Relaxed surfaces of CuPd2Sn2InHf3 (P3m1)

Miller indices refer to the conventional cell with roughly a = 4.4 Å, c = 10.9 Å. A slab's termination, or an adsorbate's site, needn't be the most stable one. Unless it was free, the lattice is the bulk crystal's, which may come from another functional.

A (0001) slab (1 Cu, 3 Hf, 1 In, 2 Pd and 2 Sn atoms), relaxed in r2SCAN with the first 3 atoms held:
9
Lattice="4.4373 0 0 -2.2186 3.8428 0 0 0 24.0421" pbc="T T F"
Sn 0 0 10.999
Pd 0 2.562 11.946
Hf 2.219 1.281 12.875
In 2.219 1.281 7.725
Cu 0 0 8.352
Hf 0 2.562 9.187
Sn 0 2.562 14.679
Pd 2.219 1.281 15.697
Hf 0 0 16.408

A (11-20) slab (5 Cu, 15 Hf, 5 In, 10 Pd and 10 Sn atoms), relaxed in r2SCAN:
45
Lattice="7.6856 0 0 0 10.8645 0 0 0 23.8745" pbc="T T F"
Sn 7.562 2.704 7.316
Sn 2.497 6.388 7.259
Pd 5.178 7.232 7.545
Hf 0.102 8.217 7.549
Pd 2.559 3.587 7.573
Hf 5.087 4.526 7.595
In 5.231 9.985 7.551
Cu 0.007 10.856 7.618
Hf 2.393 0.904 7.691
Cu 3.842 0.008 9.717
Hf 6.429 0.908 9.733
Sn 3.857 2.638 9.732
Pd 6.387 3.643 9.725
Hf 1.306 4.519 9.671
Sn 6.444 6.36 9.715
Pd 1.294 7.266 9.712
Hf 3.857 8.159 9.65
In 1.285 9.998 9.789
Cu 7.683 0.024 11.937
Hf 2.548 0.887 11.937
Sn 0.012 2.687 11.937
Pd 2.579 3.606 11.937
Hf 5.115 4.55 11.937
Sn 2.566 6.35 11.937
Pd 5.135 7.258 11.937
Hf 0.005 8.204 11.937
In 5.121 10.012 11.937
Hf 6.429 0.908 14.141
Sn 3.857 2.638 14.142
Pd 6.387 3.643 14.149
In 1.285 9.998 14.086
Cu 3.842 0.008 14.157
Hf 1.306 4.519 14.203
Sn 6.444 6.36 14.16
Pd 1.294 7.266 14.162
Hf 3.857 8.159 14.224
Hf 2.393 0.904 16.183
Pd 2.559 3.587 16.301
Hf 5.087 4.526 16.279
Pd 5.178 7.232 16.329
Hf 0.102 8.217 16.326
In 5.231 9.985 16.323
Cu 0.007 10.856 16.257
Sn 7.562 2.704 16.558
Sn 2.497 6.388 16.615

A (01-11) slab (3 Cu, 9 Hf, 3 In, 6 Pd and 6 Sn atoms), relaxed in r2SCAN with the first 9 atoms held:
27
Lattice="4.4373 0 0 -2.2186 11.5241 0 0 0 24.0896" pbc="T T F"
In 0 0.061 11.123
Sn 0 7.698 11.139
Sn 2.219 3.786 11.164
Cu 2.219 1.299 12.044
Pd 2.219 8.988 12.041
Pd 0 5.106 12.056
Hf 0 10.294 12.938
Hf 0 2.53 12.967
Hf 2.219 6.409 12.953
Sn 2.219 6.42 7.737
Sn 0 2.482 7.793
In 0 10.308 7.768
Pd 2.219 3.826 8.449
Pd 0 7.697 8.443
Cu 0 0.017 8.458
Hf 2.219 1.258 9.324
Hf 0 5.115 9.275
Hf 2.219 9.007 9.283
In 2.218 1.329 14.708
Sn 0 5.083 14.767
Sn 2.219 8.982 14.755
Cu -0.001 2.576 15.738
Pd 2.219 6.394 15.776
Pd -0.001 10.276 15.774
Hf -0.001 0.055 16.412
Hf 2.218 3.804 16.398
Hf 0 7.705 16.46

A (10-12) slab (4 Cu, 12 Hf, 4 In, 8 Pd and 8 Sn atoms), relaxed in r2SCAN with the first 15 atoms held:
36
Lattice="4.4373 0 0 0 13.3081 0 0 0 27.5733" pbc="T T F"
Hf 2.219 0.002 12.22
Sn 0 2.228 12.225
Hf 2.219 4.475 12.246
Hf 2.219 8.841 12.196
Sn 0 11.039 12.182
In 0 6.703 12.253
Pd 2.219 2.235 13.799
Cu 2.219 6.665 13.795
Pd 2.219 11.072 13.774
Hf 0 6.622 15.333
Sn 2.219 8.82 15.319
Sn 2.219 0.009 15.362
Hf 0 2.256 15.383
In 2.219 4.484 15.39
Hf 0 11.091 15.357
Pd 2.219 2.228 7.743
Sn 2.219 4.667 8.914
Sn 2.219 13.088 8.895
In 2.219 8.881 9.062
Hf 0 11.011 9.137
Hf 0 2.236 9.166
Hf 0 6.73 9.182
Pd 0 4.472 10.67
Cu 0 8.875 10.705
Pd 0 13.283 10.651
Cu 0 4.475 16.91
Pd 0 8.854 16.889
Pd 0 0 16.951
Hf 2.219 4.643 18.391
Hf 2.219 8.712 18.429
Hf 2.219 13.271 18.482
In 0 2.329 18.574
Sn 0 6.627 18.6
Sn 0 11.029 18.569
Cu 2.219 2.314 19.808
Pd 2.219 10.976 19.945
